Relaxed structures from a DFT study of a free-standing (011) film of 8 cation layers cut from monoclinic (P21/c) HfO2; at -3% biaxial strain, bare

They can include metastable forms, forms that only their symmetry keeps from distorting, and reference structures, such as a clean host or a free molecule. Many lattices were held, and may come from another functional. Learned potentials proposed many of the starting structures, and made any amorphous part.

A bulk crystal (HfO2), relaxed in r2SCAN+rVV10 with the lattice of the film's plane held:
{"group": "P-1", "cell": {"a": 4.934, "b": 5.171, "c": 5.21, "alpha": 92.85, "beta": 90.55, "gamma": 98.6}, "sites": [["Hf", "2i", 0.2753, 0.2093, 0.9547], ["Hf", "2i", 0.2821, 0.7102, 0.538], ["O", "2i", 0.0861, 0.8189, 0.8614], ["O", "2i", 0.0863, 0.3193, 0.637], ["O", "2i", 0.4395, 0.9848, 0.2618], ["O", "2i", 0.4428, 0.4845, 0.2382]]}

A film (16 Hf and 32 O atoms), relaxed in r2SCAN+rVV10:
48
Lattice="4.9342 0 0 0.8231 7.1078 0 0 0 28.5" pbc="T T F"
O 1.452 2.868 6.992
O 3.661 0.471 7.486
O 1.832 6.345 7.664
Hf 1.924 1.127 7.935
Hf 2.291 4.383 7.934
O 4.236 4.737 8.298
O 2.834 2.668 9.109
Hf 5.15 6.572 9.092
O 0.397 1.341 9.49
Hf 4.637 3.255 9.734
O 1.309 4.738 9.689
O 2.542 0.034 9.828
O 3.728 4.151 11.25
O 0.829 6.624 11.303
Hf 1.584 0.958 11.362
O 0.941 2.95 11.484
Hf 1.911 4.856 11.767
O 3.345 1.56 12.172
O 2.998 6.403 12.554
Hf 4.389 3.095 13.068
O 5.372 4.974 13.313
Hf 4.794 6.964 13.29
O 0.597 1.313 13.403
O 2.59 3.82 13.593
O 2.994 0.643 14.907
O 4.988 3.15 15.097
Hf 1.614 4.607 15.209
O 1.035 6.596 15.186
Hf 1.195 1.368 15.432
O 3.41 5.167 15.945
O 2.239 2.902 16.328
Hf 4.497 6.714 16.732
O 4.644 1.512 17.015
Hf 4.001 3.505 17.137
O 1.856 0.311 17.249
O 0.645 4.946 17.196
O 3.044 4.429 18.671
Hf 0.95 1.208 18.765
O 5.101 6.833 18.81
O 5.19 3.122 19.01
O 2.753 1.795 19.389
Hf 1.26 4.999 19.407
O 2.174 6.834 20.201
Hf 3.295 0.08 20.565
Hf 3.662 3.335 20.564
O 4.577 5.226 20.835
O 1.925 3.992 21.013
O 4.133 1.595 21.508
